Relaxed surfaces of Sn4Ni3InSb (P-3m1)

Miller indices refer to the conventional cell with roughly a = 4.4 Å, c = 21.6 Å. A slab's termination, or an adsorbate's site, needn't be the most stable one. Unless it was free, the lattice is the bulk crystal's, which may come from another functional.

A (0001) slab (2 In, 6 Ni, 2 Sb and 8 Sn atoms), relaxed in r2SCAN:
18
Lattice="4.4012 0 0 -2.2006 3.8116 0 0 0 33.8918" pbc="T T F"
Sb 0 2.541 7.171
Ni 2.201 1.271 8.035
In 0 0 8.855
Sn 2.201 1.271 10.662
Ni 0 0 11.595
Sn 0 2.541 12.454
Sn 0 0 14.265
Ni 0 2.541 15.153
Sn 2.201 1.271 16.042
Sn 0 2.541 17.85
Ni 2.201 1.271 18.739
Sn 0 0 19.626
Sn 2.201 1.271 21.438
Ni 0 0 22.297
Sn 0 2.541 23.23
In 0 0 25.037
Ni 0 2.541 25.857
Sb 2.201 1.271 26.721

A (0001) slab with H added as an adsorbate (1 H, 6 In, 18 Ni, 6 Sb and 24 Sn atoms), relaxed in r2SCAN with the first 27 atoms held:
55
Lattice="0 7.6231 0 -6.6018 3.8116 0 0 0 33.8918" pbc="T T F"
Sb -4.401 2.541 5.921
Sb 0 2.541 5.921
Sb -2.201 6.353 5.921
Ni -2.201 1.271 6.785
Ni -4.401 5.082 6.785
Ni 0 5.082 6.785
In 0 0 7.605
In -2.201 3.812 7.605
In -4.401 7.623 7.605
Sn -2.201 1.271 9.412
Sn -4.401 5.082 9.412
Sn 0 5.082 9.412
Ni 0 0 10.345
Ni -2.201 3.812 10.345
Ni -4.401 7.623 10.345
Sn -4.401 2.541 11.204
Sn 0 2.541 11.204
Sn -2.201 6.353 11.204
Sn 0 0 13.015
Sn -2.201 3.812 13.015
Sn -4.401 7.623 13.015
Ni -4.401 2.541 13.903
Ni 0 2.541 13.903
Ni -2.201 6.353 13.903
Sn -2.201 1.271 14.792
Sn -4.401 5.082 14.792
Sn 0 5.082 14.792
Sn -4.401 2.541 16.598
Sn 0 2.541 16.6
Sn -2.201 6.352 16.598
Ni -2.2 1.271 17.493
Ni -4.402 5.082 17.493
Ni 0 5.081 17.494
Sn -2.202 3.812 18.395
Sn -4.4 7.623 18.395
Sn 0 7.622 18.395
Sn -2.193 1.275 20.199
Sn -4.409 5.086 20.199
Sn 0 5.074 20.2
Ni 0 0.003 21.058
Ni -2.198 3.811 21.058
Ni -4.404 7.622 21.058
Sn -4.401 2.541 22.01
Sn 0 2.541 22.039
Sn -2.2 6.352 22.01
In 0 0.014 23.812
In -2.186 3.802 23.811
In -4.415 7.614 23.811
Ni -4.4 2.54 24.606
Ni -2.202 6.352 24.606
Ni 0 2.537 24.708
Sb -4.358 5.058 25.541
Sb 0 5.126 25.536
Sb -2.243 8.869 25.541
H 0 2.517 26.179

A (0001) slab with H added as an adsorbate (1 H, 6 In, 18 Ni, 6 Sb and 24 Sn atoms), relaxed in r2SCAN with the first 27 atoms held:
55
Lattice="0 7.6231 0 -6.6018 3.8116 0 0 0 33.8918" pbc="T T F"
Sb -4.401 2.541 5.921
Sb 0 2.541 5.921
Sb -2.201 6.353 5.921
Ni -2.201 1.271 6.785
Ni -4.401 5.082 6.785
Ni 0 5.082 6.785
In 0 0 7.605
In -2.201 3.812 7.605
In -4.401 7.623 7.605
Sn -2.201 1.271 9.412
Sn -4.401 5.082 9.412
Sn 0 5.082 9.412
Ni 0 0 10.345
Ni -2.201 3.812 10.345
Ni -4.401 7.623 10.345
Sn -4.401 2.541 11.204
Sn 0 2.541 11.204
Sn -2.201 6.353 11.204
Sn 0 0 13.015
Sn -2.201 3.812 13.015
Sn -4.401 7.623 13.015
Ni -4.401 2.541 13.903
Ni 0 2.541 13.903
Ni -2.201 6.353 13.903
Sn -2.201 1.271 14.792
Sn -4.401 5.082 14.792
Sn 0 5.082 14.792
Sn -4.401 2.543 16.596
Sn -6.6 6.351 16.596
Sn -2.203 6.351 16.596
Ni -2.201 1.271 17.489
Ni -4.401 5.082 17.515
Ni 0 5.082 17.489
Sn -2.196 3.809 18.392
Sn -4.401 7.629 18.392
Sn -0.005 7.62 18.392
Sn -2.201 1.271 20.205
Sn -4.401 5.082 20.19
Sn 0 5.082 20.205
Ni -2.194 3.808 21.054
Ni -4.401 7.631 21.054
Ni -0.007 7.619 21.054
Sn -4.401 2.565 22.019
Sn -6.581 6.341 22.019
Sn -2.221 6.341 22.019
In -2.155 3.785 23.805
In -0.046 7.597 23.805
In -4.401 7.676 23.805
Ni -4.401 2.55 24.635
Ni -6.594 6.348 24.635
Ni -2.208 6.348 24.635
Sb -2.201 1.271 25.534
Sb -4.401 5.082 25.47
Sb 0 5.082 25.534
H -4.401 5.082 27.184

A (0001) slab with CO added as an adsorbate (1 C, 6 In, 18 Ni, 1 O, 6 Sb and 24 Sn atoms), relaxed in r2SCAN with the first 27 atoms held:
56
Lattice="0 7.6231 0 -6.6018 3.8116 0 0 0 33.8918" pbc="T T F"
Sb -4.401 2.541 5.921
Sb 0 2.541 5.921
Sb -2.201 6.353 5.921
Ni -2.201 1.271 6.785
Ni -4.401 5.082 6.785
Ni 0 5.082 6.785
In 0 0 7.605
In -2.201 3.812 7.605
In -4.401 7.623 7.605
Sn -2.201 1.271 9.412
Sn -4.401 5.082 9.412
Sn 0 5.082 9.412
Ni 0 0 10.345
Ni -2.201 3.812 10.345
Ni -4.401 7.623 10.345
Sn -4.401 2.541 11.204
Sn 0 2.541 11.204
Sn -2.201 6.353 11.204
Sn 0 0 13.015
Sn -2.201 3.812 13.015
Sn -4.401 7.623 13.015
Ni -4.401 2.541 13.903
Ni 0 2.541 13.903
Ni -2.201 6.353 13.903
Sn -2.201 1.271 14.792
Sn -4.401 5.082 14.792
Sn 0 5.082 14.792
Sn -4.401 2.541 16.595
Sn 0 2.541 16.599
Sn -2.201 6.353 16.595
Ni -4.397 5.08 17.495
Ni 0 5.087 17.495
Ni -2.205 8.891 17.495
Sn 0 0.004 18.407
Sn -2.197 3.81 18.407
Sn -4.405 7.621 18.407
Sn -4.391 5.076 20.198
Sn 0 5.094 20.198
Sn -2.211 8.888 20.198
Ni 0 0.028 21.081
Ni -2.177 3.798 21.081
Ni -4.425 7.61 21.081
Sn -4.401 2.541 22
Sn -2.201 6.352 22
Sn 0 2.541 22.063
In 0 0.08 23.811
In -2.132 3.772 23.812
In -4.471 7.583 23.811
Ni -4.401 2.541 24.578
Ni -2.201 6.353 24.578
Ni -0.001 2.541 24.977
Sb -4.247 4.993 25.538
Sb 0 5.26 25.537
Sb -2.355 8.805 25.535
C -0.001 2.541 26.747
O -0.001 2.542 27.896

A (0001) slab (6 In, 18 Ni, 6 Sb and 24 Sn atoms), relaxed in r2SCAN with the first 27 atoms held:
54
Lattice="0 7.6231 0 -6.6018 3.8116 0 0 0 33.8918" pbc="T T F"
Sb -4.401 2.541 5.921
Sb 0 2.541 5.921
Sb -2.201 6.353 5.921
Ni -2.201 1.271 6.785
Ni -4.401 5.082 6.785
Ni 0 5.082 6.785
In 0 0 7.605
In -2.201 3.812 7.605
In -4.401 7.623 7.605
Sn -2.201 1.271 9.412
Sn -4.401 5.082 9.412
Sn 0 5.082 9.412
Ni 0 0 10.345
Ni -2.201 3.812 10.345
Ni -4.401 7.623 10.345
Sn -4.401 2.541 11.204
Sn 0 2.541 11.204
Sn -2.201 6.353 11.204
Sn 0 0 13.015
Sn -2.201 3.812 13.015
Sn -4.401 7.623 13.015
Ni -4.401 2.541 13.903
Ni 0 2.541 13.903
Ni -2.201 6.353 13.903
Sn -2.201 1.271 14.792
Sn -4.401 5.082 14.792
Sn 0 5.082 14.792
Sn -4.401 2.541 16.596
Sn 0 2.541 16.596
Sn -2.201 6.353 16.596
Ni -2.201 1.271 17.495
Ni -4.401 5.082 17.495
Ni 0 5.082 17.495
Sn 0 0 18.396
Sn -2.201 3.812 18.396
Sn -4.401 7.623 18.396
Sn -2.201 1.271 20.196
Sn -4.401 5.082 20.196
Sn 0 5.082 20.196
Ni 0 0 21.066
Ni -2.201 3.812 21.066
Ni -4.401 7.623 21.066
Sn -4.401 2.541 22.015
Sn 0 2.541 22.015
Sn -2.201 6.353 22.015
In 0 0 23.815
In -2.201 3.812 23.815
In -4.401 7.623 23.815
Ni -4.401 2.541 24.628
Ni 0 2.541 24.627
Ni -2.2 6.353 24.628
Sb -2.201 1.271 25.5
Sb -4.401 5.082 25.5
Sb 0 5.082 25.499
